Relaxed structures: Im-3m Na(110) on Pm-3m TmAu(110)

4 cells of Na(110) on 3 of TmAu(110), with [1-10] along [1-11]; the film is strained by +2.8% and +2.8% in the plane and −2.1% along its normal. The learned potential PET-MAD placed the film on the substrate, for up to three pairs of terminations. DFT then relaxed up to 6 Å on each side of the interface, with the rest of the substrate held and the rest of the film rigid, and the same atoms of each slab alone.

The interface (Au15Na16Tm15), relaxed in r2SCAN+rVV10:
46
Lattice="3.5095 4.9633 0 -7.0191 4.9633 0 0 0 35.84" pbc="T T F"
Tm -3.511 4.962 6.981
Tm -0.001 4.962 6.981
Tm 3.509 4.962 6.981
Au -1.76 2.479 7.291
Au 1.749 2.479 7.291
Au -1.76 7.443 7.291
Au -5.265 4.957 9.475
Au -1.755 4.957 9.475
Au 1.754 4.957 9.475
Tm -0.003 2.475 9.673
Tm -3.512 7.438 9.673
Tm -0.003 7.438 9.673
Tm 0 0 12.222
Au -1.755 2.482 12.222
Au 1.755 2.482 12.222
Tm -3.51 4.963 12.222
Tm 0 4.963 12.222
Au -1.755 7.445 12.222
Tm -3.488 2.488 14.667
Tm -0.003 2.479 14.695
Au -5.281 4.946 14.713
Au -1.741 4.976 14.715
Au 1.75 4.959 14.736
Tm -3.534 7.435 14.666
Au -1.757 7.444 16.94
Au -1.75 2.469 17.057
Au 1.744 2.491 17.052
Tm -3.513 4.963 17.151
Tm -0.004 4.985 17.17
Tm -3.513 9.9 17.168
Na -5.327 6.556 19.947
Na -1.777 7.447 19.852
Na -1.734 3.387 19.954
Na 1.746 4.971 20.371
Na -3.555 4.945 22.888
Na -0.037 2.464 23.134
Na -0.119 6.215 23.113
Na -3.472 8.633 23.122
Na -1.791 3.711 26.049
Na 1.719 4.951 26.049
Na -5.3 6.192 26.049
Na -1.791 7.433 26.049
Na -0.036 2.474 28.942
Na -3.545 4.955 28.942
Na -0.036 6.196 28.942
Na -3.545 8.678 28.942

The strained slab of Im-3m Na(110) alone (Na16), relaxed in r2SCAN+rVV10:
16
Lattice="3.5095 4.9633 0 -7.0191 4.9633 0 0 0 22.4" pbc="T T F"
Na -1.778 3.712 6.888
Na 1.728 4.95 6.878
Na -5.289 6.198 6.887
Na -1.782 7.433 6.874
Na -0.039 2.46 9.738
Na -3.545 4.949 9.732
Na -0.034 6.194 9.728
Na -3.547 8.665 9.729
Na -1.793 3.716 12.632
Na 1.717 4.957 12.632
Na -5.303 6.197 12.632
Na -1.793 7.438 12.632
Na -0.038 2.479 15.526
Na -3.548 4.961 15.526
Na -0.038 6.202 15.526
Na -3.548 8.683 15.526
